Relaxed structures from a DFT study of the Frank partial of vacancy type in ZnTe (F-43m)

They can include metastable forms and reference structures, such as a clean host or a free molecule. Learned potentials proposed many of the starting structures, and made any amorphous part.

A clean dipole's atoms and cell (154 Te and 154 Zn atoms), relaxed in r2SCAN:
308
Lattice="22.7897 -22.9402 -2.0945 21.8997 22.9402 2.139 0 0 8.6483" pbc="T T T"
Zn 11.061 -3.792 -0.051
Te 20.509 -19.752 0.048
Te 23.183 -16.307 0.037
Zn 25.715 -15.494 0.031
Zn 18.2 -15.164 0.038
Te 25.767 -12.834 0.02
Te 18.249 -12.513 0.029
Zn 28.258 -11.94 0.002
Zn 20.779 -11.8 0.031
Zn 13.309 -11.206 0.008
Te 28.283 -9.285 0.016
Te 20.812 -9.159 0.033
Te 13.329 -8.564 -0.021
Zn 23.315 -8.376 0.027
Zn 30.696 -8.235 0.034
Zn 15.883 -7.954 0.008
Te 35.566 -7.881 0.002
Zn 8.411 -7.131 0.025
Zn 38.003 -6.555 -0.011
Te 23.348 -5.741 0.045
Te 30.845 -5.613 -0.008
Te 15.94 -5.324 -0.001
Zn 25.83 -4.913 0.041
Zn 18.472 -4.662 0.037
Te 8.491 -4.472 0.038
Te 38.022 -3.872 -0.035
Zn 3.57 -3.21 0.014
Zn 40.61 -2.983 0.022
Te 25.897 -2.294 0.044
Te 18.566 -2.039 0.047
Zn 28.374 -1.476 0.03
Te 3.773 -0.536 0.006
Te 40.825 -0.323 0.037
Zn 23.069 -18.965 0.056
Zn 21.066 -1.258 0.059
Zn 32.773 -3.738 0.163
Zn 8.955 -0.273 0.158
Zn 13.505 -0.731 0.332
Zn 16.193 2.344 0.31
Te 13.635 1.947 1.062
Zn 31.868 -1.642 1.158
Zn 10.241 8.122 2.006
Zn 31.892 -11.518 2.137
Zn 12.141 -7.561 2.128
Zn 34.203 -7.133 2.122
Te 12.171 -4.934 2.108
Zn 29.478 -4.919 2.112
Te 34.4 -4.409 2.135
Te 8.012 6.633 2.144
Te 15.244 8.349 2.102
Zn 17.71 9.333 2.15
Te 10.422 10.786 2.065
Te 17.678 11.971 2.13
Zn 12.681 12.328 2.106
Zn 20.204 12.838 2.143
Te 20.234 15.481 2.14
Zn 22.788 16.294 2.147
Te 22.897 18.941 2.145
Te 24.346 -19.859 2.223
Zn 19.24 -18.829 2.206
Te 26.98 -16.369 2.199
Te 19.394 -16.162 2.197
Zn 21.93 -15.404 2.2
Zn 29.476 -15.439 2.17
Te 21.994 -12.75 2.19
Te 29.532 -12.748 2.172
Te 14.502 -12.187 2.176
Zn 24.506 -11.953 2.183
Zn 17.048 -11.535 2.189
Te 24.524 -9.309 2.186
Te 17.075 -8.891 2.188
Te 32.068 -8.841 2.167
Zn 26.998 -8.456 2.172
Te 9.572 -8.16 2.182
Zn 19.609 -8.212 2.194
Te 27.04 -5.835 2.19
Te 19.655 -5.578 2.209
Zn 22.157 -4.804 2.208
Zn 14.735 -4.453 2.17
Te 4.771 -4.175 2.175
Zn 7.345 -3.439 2.206
Zn 36.97 -2.877 2.186
Te 29.558 -2.342 2.213
Te 22.24 -2.172 2.229
Zn 24.739 -1.371 2.219
Zn 17.398 -1.175 2.23
Te 36.977 -0.212 2.174
Zn 5.1 0.315 2.163
Zn 42.159 0.526 2.194
Te 32.396 0.67 2.181
Te 24.838 1.252 2.222
Zn 27.361 2.02 2.189
Zn 20.071 2.296 2.244
Te 5.425 3.002 2.183
Zn 8.019 3.841 2.205
Te 34.91 3.844 2.176
Zn 37.447 4.441 2.188
Te 27.459 4.635 2.2
Te 20.085 4.924 2.227
Zn 30.039 5.214 2.231
Zn 22.585 5.734 2.202
Te 37.56 7.101 2.171
Te 30.065 7.864 2.183
Te 22.604 8.369 2.17
Zn 32.625 8.505 2.165
Zn 25.133 9.134 2.173
Te 32.638 11.149 2.161
Te 25.156 11.773 2.157
Zn 27.713 12.471 2.157
Te 27.75 15.124 2.151
Te 14.875 -1.836 2.273
Te 7.528 -0.741 2.286
Te 17.603 1.436 2.298
Zn 15.174 5.751 2.308
Te 12.573 5.011 2.688
Zn 34.856 1.3 3.182
Te 11.119 -1.334 3.686
Te 13.836 1.601 3.89
Te 11.751 7.439 4.078
Te 18.253 -12.516 4.346
Zn 28.24 -11.943 4.334
Zn 13.309 -11.197 4.334
Te 28.263 -9.289 4.334
Te 13.326 -8.553 4.304
Zn 30.657 -8.213 4.266
Te 35.548 -7.86 4.295
Zn 8.394 -7.161 4.349
Zn 33.072 -4.505 4.342
Zn 11.014 -3.857 4.283
Zn 3.569 -3.21 4.334
Te 3.773 -0.536 4.331
Zn 1.289 0.421 4.327
Zn 38.338 0.624 4.337
Te 38.599 3.342 4.335
Zn 4.13 3.892 4.335
Zn 33.81 4.897 4.336
Te 33.799 7.537 4.332
Zn 36.371 8.098 4.331
Te 26.319 8.187 4.335
Te 18.895 8.453 4.327
Zn 28.879 8.847 4.334
Zn 13.978 8.999 4.267
Zn 21.408 9.287 4.333
Te 28.891 11.49 4.323
Te 13.995 11.646 4.26
Te 21.418 11.926 4.311
Zn 31.452 12.134 4.324
Zn 23.958 12.715 4.318
Zn 16.427 12.816 4.291
Te 24.006 15.36 4.309
Te 16.422 15.487 4.279
Zn 26.566 16.105 4.315
Zn 18.979 16.382 4.296
Te 19.069 19.031 4.288
Zn 21.649 19.859 4.302
Te 21.862 22.516 4.302
Te 20.504 -19.75 4.373
Zn 23.065 -18.966 4.383
Te 23.18 -16.308 4.366
Zn 25.712 -15.495 4.364
Zn 18.202 -15.166 4.355
Te 25.755 -12.835 4.35
Zn 20.783 -11.8 4.352
Te 20.817 -9.159 4.351
Zn 23.322 -8.377 4.353
Zn 15.877 -7.93 4.358
Zn 37.995 -6.567 4.373
Te 23.36 -5.741 4.36
Te 30.724 -5.601 4.359
Te 15.921 -5.293 4.381
Zn 25.844 -4.915 4.352
Zn 18.461 -4.66 4.379
Te 8.455 -4.513 4.363
Te 38.042 -3.883 4.386
Zn 40.63 -2.985 4.366
Te 25.933 -2.298 4.376
Te 18.558 -2.035 4.418
Zn 28.412 -1.441 4.391
Zn 21.055 -1.247 4.393
Zn 13.557 -1.003 4.443
Te 40.841 -0.328 4.357
Te 28.541 1.135 4.37
Te 21.151 1.383 4.449
Zn 31.147 1.507 4.379
Zn 23.665 2.17 4.401
Zn 16.344 2.335 4.398
Te 9.257 2.755 4.409
Te 31.241 4.199 4.358
Te 23.748 4.801 4.372
Te 16.428 4.934 4.429
Zn 26.27 5.556 4.36
Zn 18.901 5.824 4.389
Zn 9.021 -0.011 4.478
Zn 11.847 3.291 4.638
Zn 34.851 1.322 5.547
Te 10.483 10.637 6.311
Zn 31.903 -11.685 6.398
Te 12.176 -4.923 6.44
Te 7.983 6.582 6.401
Zn 10.264 7.907 6.367
Zn 12.686 12.329 6.4
Te 24.348 -19.863 6.546
Zn 19.251 -18.818 6.536
Te 26.991 -16.385 6.521
Te 19.393 -16.152 6.523
Zn 29.511 -15.511 6.508
Zn 21.928 -15.397 6.525
Te 29.521 -12.819 6.483
Te 21.994 -12.742 6.517
Te 14.502 -12.192 6.496
Zn 24.505 -11.943 6.513
Zn 17.051 -11.554 6.508
Te 24.536 -9.299 6.515
Te 31.878 -9.021 6.45
Te 17.084 -8.915 6.502
Zn 27.017 -8.442 6.507
Te 9.579 -8.152 6.51
Zn 19.615 -8.225 6.515
Zn 34.202 -7.91 6.48
Zn 12.151 -7.553 6.462
Te 27.027 -5.82 6.523
Te 19.669 -5.595 6.527
Zn 22.168 -4.815 6.525
Zn 14.709 -4.287 6.533
Te 4.767 -4.173 6.5
Te 34.187 -3.644 6.476
Zn 7.342 -3.44 6.525
Zn 36.791 -2.739 6.475
Te 29.652 -2.312 6.533
Te 22.244 -2.184 6.542
Zn 24.732 -1.376 6.527
Te 37.006 -0.111 6.531
Zn 5.107 0.309 6.491
Zn 42.151 0.531 6.525
Te 24.871 1.245 6.544
Te 5.428 2.993 6.496
Te 34.911 3.867 6.504
Zn 37.456 4.428 6.495
Te 27.464 4.64 6.518
Zn 30.042 5.224 6.478
Zn 22.563 5.716 6.536
Te 37.565 7.093 6.49
Te 30.065 7.871 6.491
Te 15.167 8.201 6.454
Te 22.604 8.355 6.493
Zn 32.627 8.506 6.5
Zn 25.131 9.123 6.495
Zn 17.62 9.267 6.48
Te 32.639 11.153 6.489
Te 25.15 11.762 6.482
Te 17.657 11.926 6.453
Zn 27.705 12.456 6.488
Zn 20.182 12.817 6.47
Te 27.735 15.106 6.479
Te 20.226 15.467 6.454
Zn 22.782 16.288 6.467
Te 22.894 18.937 6.464
Zn 29.445 -4.875 6.564
Zn 17.331 -1.117 6.555
Te 7.537 -0.747 6.561
Te 32.422 0.671 6.579
Zn 27.384 2.026 6.555
Zn 19.873 2.289 6.591
Zn 8.034 3.809 6.567
Te 20.051 4.919 6.566
Zn 15.064 5.54 6.588
Te 14.776 -1.636 6.673
Te 17.338 1.511 6.679
Te 13.018 3.9 6.889
Zn 32.195 -1.822 7.258
Te 11.186 -1.235 7.996
Te 11.61 7.46 8.528
Zn 1.289 0.419 8.649
Zn 36.377 8.094 8.65
Te 18.902 8.454 8.638
Zn 13.879 8.951 8.589
Zn 21.414 9.287 8.647
Te 28.896 11.48 8.649
Te 13.956 11.627 8.58
Te 21.419 11.927 8.632
Zn 23.958 12.715 8.641
Zn 16.403 12.778 8.608
Te 24.002 15.361 8.633
Te 16.461 15.451 8.602
Zn 26.561 16.108 8.639
Zn 19.002 16.376 8.618
Te 19.089 19.026 8.619
Zn 21.662 19.861 8.627
Te 21.858 22.518 8.626
Zn 38.337 0.686 8.696
Te 28.592 1.122 8.698
Te 21.167 1.373 8.7
Zn 31.205 1.709 8.698
Zn 23.672 2.168 8.692
Te 9.347 3.053 8.74
Te 38.605 3.375 8.675
Zn 4.136 3.882 8.654
Te 31.198 4.321 8.678
Te 23.762 4.799 8.691
Zn 33.781 4.864 8.67
Zn 26.285 5.563 8.682
Zn 18.866 5.825 8.732
Te 33.81 7.519 8.658
Te 26.32 8.192 8.661
Zn 28.885 8.829 8.662
Zn 31.453 12.142 8.651
Zn 11.401 4.763 8.76
Te 16.384 4.948 8.791

A clean dipole's atoms and cell (156 Te and 156 Zn atoms), relaxed in r2SCAN:
312
Lattice="23.7059 -22.9855 -2.0789 21.3882 22.9855 1.9391 0 0 8.6483" pbc="T T T"
Zn 32.187 -8.008 -0.066
Te 24.797 -5.757 -0.06
Te 32.146 -5.367 -0.119
Zn 27.255 -4.84 -0.079
Zn 34.575 -4.468 -0.065
Te 20.048 -2.205 -0.133
Te 27.332 -2.218 -0.123
Zn 15.322 -1.304 -0.136
Zn 22.492 -1.309 -0.125
Zn 29.802 -1.342 -0.104
Te 41.999 -0.454 -0.052
Zn 39.455 0.449 -0.055
Zn 27.2 -15.422 0.038
Te 27.258 -12.76 0.009
Zn 22.254 -11.911 0.046
Zn 29.721 -11.74 -0.026
Te 22.291 -9.268 0.013
Te 29.764 -9.09 -0.046
Zn 24.784 -8.395 -0.021
Te 37.145 -8.063 -0.039
Te 17.409 -5.621 0.025
Zn 19.915 -4.824 -0.036
Te 39.519 -4.097 -0.041
Zn 42.039 -3.137 -0.037
Te 34.676 -0.422 -0.01
Te 22.061 -19.88 0.134
Zn 24.602 -19.004 0.109
Te 24.687 -16.343 0.074
Te 17.126 -16.08 0.136
Zn 19.678 -15.366 0.106
Te 19.731 -12.715 0.087
Zn 17.345 -8.226 0.067
Te 4.561 -0.459 0.143
Zn 2.049 0.433 0.101
Zn 14.75 -11.39 0.155
Te 14.755 -8.755 0.188
Zn 9.676 -7.118 0.179
Zn 4.635 -3.144 0.153
Te 9.692 -4.408 0.261
Zn 12.341 -4.228 0.49
Zn 31.776 2.161 0.864
Te 11.788 0.177 1.208
Zn 13.869 1.769 1.624
Zn 32.765 0.098 1.673
Te 18.82 1.314 1.912
Te 16.459 -2.171 2.022
Te 23.662 -2.23 2.037
Zn 18.9 -1.299 2.025
Zn 26.118 -1.335 2.029
Te 25.973 1.29 2.009
Zn 28.422 2.109 2.023
Zn 21.241 2.244 1.969
Te 13.502 4.318 1.979
Te 28.422 4.743 2.019
Te 21.024 4.869 2.006
Zn 15.95 5.441 1.995
Zn 30.948 5.477 2.025
Zn 23.495 5.752 2.014
Te 15.929 8.085 2.009
Te 30.952 8.068 2.044
Zn 10.903 8.267 2.008
Te 23.445 8.389 2.024
Zn 18.384 9.158 2.018
Zn 25.955 9.215 2.03
Te 11.015 10.928 2.022
Te 18.395 11.82 2.028
Te 25.944 11.853 2.044
Zn 13.378 12.236 2.028
Zn 20.895 12.773 2.035
Te 20.914 15.432 2.043
Zn 15.827 16.173 2.034
Zn 30.936 -15.19 2.146
Te 31.015 -12.522 2.133
Zn 33.425 -11.322 2.1
Te 26.036 -9.249 2.139
Te 33.518 -8.667 2.096
Zn 28.504 -8.265 2.113
Zn 35.854 -7.275 2.126
Te 21.11 -5.73 2.128
Te 28.526 -5.623 2.083
Zn 23.589 -4.862 2.098
Zn 30.996 -4.654 2.115
Zn 38.226 -3.215 2.119
Te 31.135 -1.976 2.09
Zn 43.307 0.431 2.111
Zn 35.83 0.769 2.056
Te 35.864 3.559 2.052
Zn 38.434 4.222 2.077
Zn 8.43 4.311 2.072
Te 8.519 6.996 2.06
Zn 33.568 8.472 2.082
Te 33.534 11.136 2.084
Zn 28.498 12.562 2.057
Te 28.493 15.227 2.076
Zn 23.444 16.313 2.055
Te 23.471 18.973 2.061
Te 28.477 -16.273 2.199
Zn 23.429 -15.461 2.236
Te 23.495 -12.804 2.207
Zn 25.997 -11.9 2.17
Te 18.557 -9.139 2.228
Zn 21.078 -8.36 2.176
Zn 16.194 -4.742 2.191
Te 35.847 -4.559 2.165
Te 38.225 -0.45 2.168
Te 5.984 3.158 2.156
Te 25.883 -19.881 2.271
Zn 20.789 -18.975 2.295
Te 20.9 -16.308 2.268
Zn 15.959 -15.031 2.298
Te 15.957 -12.379 2.31
Zn 18.526 -11.766 2.251
Te 10.893 -8.167 2.335
Te 5.933 -4.067 2.325
Te 0.744 -0.457 2.26
Te 8.33 -0.458 2.297
Zn 5.845 0.445 2.308
Zn 13.522 -7.81 2.363
Zn 8.514 -3.263 2.407
Te 13.602 -5.188 2.544
Zn 32.12 1.906 3.393
Te 15.255 1.25 3.839
Te 12.802 -1.841 3.956
Te 22.392 1.321 4.144
Zn 17.648 2.196 4.065
Te 32.152 4.422 4.131
Zn 27.256 -4.843 4.247
Te 20.052 -2.207 4.192
Te 27.296 -2.221 4.2
Zn 15.321 -1.302 4.187
Zn 22.5 -1.312 4.199
Zn 29.742 -1.337 4.25
Te 29.679 1.267 4.166
Zn 24.827 2.217 4.174
Te 9.733 3.495 4.225
Zn 34.769 4.723 4.209
Te 17.318 4.777 4.156
Te 24.714 4.847 4.175
Zn 12.103 4.863 4.157
Zn 19.775 5.739 4.17
Zn 27.198 5.673 4.156
Te 34.77 7.41 4.232
Te 12.2 7.547 4.167
Te 27.181 8.297 4.192
Te 19.697 8.37 4.179
Zn 14.601 8.795 4.173
Zn 29.732 8.961 4.224
Zn 22.192 9.275 4.185
Te 14.676 11.47 4.185
Te 29.717 11.6 4.228
Te 22.18 11.92 4.196
Zn 32.307 12.145 4.245
Zn 17.1 12.641 4.19
Zn 24.704 12.773 4.207
Te 17.123 15.327 4.196
Te 24.725 15.429 4.218
Zn 27.278 16.235 4.236
Zn 19.625 16.296 4.203
Te 19.628 18.963 4.207
Zn 22.17 19.857 4.217
Te 27.244 -12.773 4.333
Zn 29.705 -11.768 4.296
Te 22.295 -9.267 4.337
Te 29.729 -9.13 4.276
Zn 24.788 -8.396 4.302
Zn 32.146 -8.087 4.26
Te 37.156 -8.065 4.27
Te 24.797 -5.758 4.259
Te 32.181 -5.495 4.251
Zn 19.913 -4.826 4.29
Te 39.514 -4.093 4.293
Zn 34.334 -3.916 4.271
Zn 42.037 -3.139 4.29
Te 42.024 -0.455 4.291
Zn 39.503 0.475 4.323
Te 34.273 0.602 4.289
Zn 9.524 0.745 4.337
Te 39.624 3.195 4.254
Zn 4.705 4.036 4.317
Zn 24.602 -19.006 4.432
Te 24.683 -16.346 4.398
Zn 19.683 -15.361 4.431
Zn 27.194 -15.432 4.362
Te 19.734 -12.711 4.411
Zn 22.258 -11.909 4.37
Zn 17.34 -8.231 4.392
Te 17.406 -5.624 4.35
Zn 2.044 0.432 4.42
Te 22.063 -19.881 4.456
Te 17.13 -16.068 4.461
Zn 14.74 -11.4 4.479
Te 14.75 -8.763 4.512
Zn 9.676 -7.116 4.505
Zn 4.636 -3.145 4.477
Te 4.558 -0.459 4.465
Te 9.692 -4.406 4.586
Zn 33.41 -1.84 4.702
Zn 12.341 -4.227 4.814
Te 11.79 0.177 5.532
Zn 13.873 1.768 5.948
Te 18.812 1.314 6.238
Zn 30.905 -4.553 6.319
Te 16.457 -2.171 6.345
Zn 18.898 -1.299 6.346
Te 26.025 1.294 6.32
Zn 21.229 2.245 6.299
Zn 28.472 2.187 6.288
Te 13.504 4.316 6.303
Te 28.379 4.778 6.339
Te 21.027 4.871 6.331
Zn 30.924 5.317 6.312
Zn 15.95 5.44 6.32
Zn 23.5 5.755 6.339
Te 15.93 8.084 6.335
Zn 10.901 8.277 6.332
Te 23.441 8.391 6.349
Zn 18.386 9.158 6.341
Te 11.008 10.94 6.345
Zn 13.378 12.232 6.344
Zn 33.425 -11.325 6.437
Te 33.518 -8.674 6.424
Zn 28.497 -8.281 6.441
Zn 35.87 -7.309 6.431
Te 28.502 -5.648 6.41
Zn 23.598 -4.859 6.422
Te 35.88 -4.608 6.382
Te 23.666 -2.225 6.369
Te 31.158 -1.968 6.357
Zn 26.123 -1.334 6.367
Te 38.094 -0.415 6.436
Zn 43.329 0.43 6.444
Te 35.859 3.653 6.442
Zn 38.456 4.235 6.423
Zn 8.429 4.314 6.397
Te 8.518 7.001 6.385
Te 30.966 7.959 6.359
Zn 33.563 8.451 6.387
Zn 25.951 9.207 6.357
Te 33.524 11.116 6.403
Te 18.395 11.819 6.352
Te 25.944 11.849 6.369
Zn 28.492 12.579 6.383
Zn 20.895 12.773 6.359
Te 28.491 15.237 6.401
Te 20.914 15.432 6.366
Zn 15.836 16.179 6.362
Zn 23.443 16.314 6.378
Te 23.471 18.974 6.384
Te 28.476 -16.272 6.524
Zn 30.935 -15.189 6.473
Te 23.491 -12.808 6.533
Te 31.013 -12.521 6.459
Zn 25.993 -11.906 6.498
Te 26.029 -9.256 6.467
Zn 21.081 -8.356 6.499
Te 21.116 -5.726 6.452
Zn 16.192 -4.743 6.515
Zn 38.208 -3.2 6.459
Te 5.983 3.159 6.481
Te 25.883 -19.88 6.596
Zn 20.795 -18.98 6.618
Te 20.897 -16.312 6.593
Zn 23.426 -15.464 6.562
Zn 15.967 -15.022 6.626
Te 15.962 -12.371 6.634
Zn 18.531 -11.761 6.575
Te 18.56 -9.135 6.551
Te 0.757 -0.459 6.589
Te 8.328 -0.458 6.62
Zn 5.842 0.446 6.631
Zn 35.682 0.974 6.626
Te 10.892 -8.172 6.658
Zn 13.521 -7.812 6.686
Te 5.933 -4.066 6.651
Zn 8.514 -3.262 6.731
Te 13.601 -5.19 6.867
Te 15.253 1.249 8.165
Te 12.803 -1.842 8.281
Zn 17.646 2.195 8.393
Te 22.405 1.324 8.459
Te 29.587 1.261 8.467
Zn 24.847 2.217 8.475
Te 9.733 3.495 8.548
Te 32.159 4.486 8.524
Te 17.318 4.776 8.481
Te 24.716 4.847 8.501
Zn 12.104 4.864 8.479
Zn 19.775 5.74 8.493
Zn 27.201 5.67 8.529
Te 12.2 7.548 8.487
Te 27.183 8.294 8.518
Te 19.696 8.37 8.504
Zn 14.599 8.8 8.497
Zn 29.736 8.953 8.503
Zn 22.191 9.276 8.512
Te 14.671 11.477 8.51
Te 29.718 11.595 8.536
Te 22.179 11.921 8.521
Zn 17.098 12.639 8.514
Zn 24.703 12.774 8.529
Te 17.124 15.323 8.523
Te 24.725 15.43 8.541
Zn 19.625 16.294 8.529
Te 19.63 18.961 8.532
Zn 22.172 19.854 8.542
Te 39.633 3.177 8.575
Zn 4.705 4.036 8.643
Zn 34.787 4.791 8.599
Te 34.769 7.454 8.565
Zn 32.307 12.138 8.568
Zn 27.277 16.236 8.565
Zn 9.523 0.745 8.659
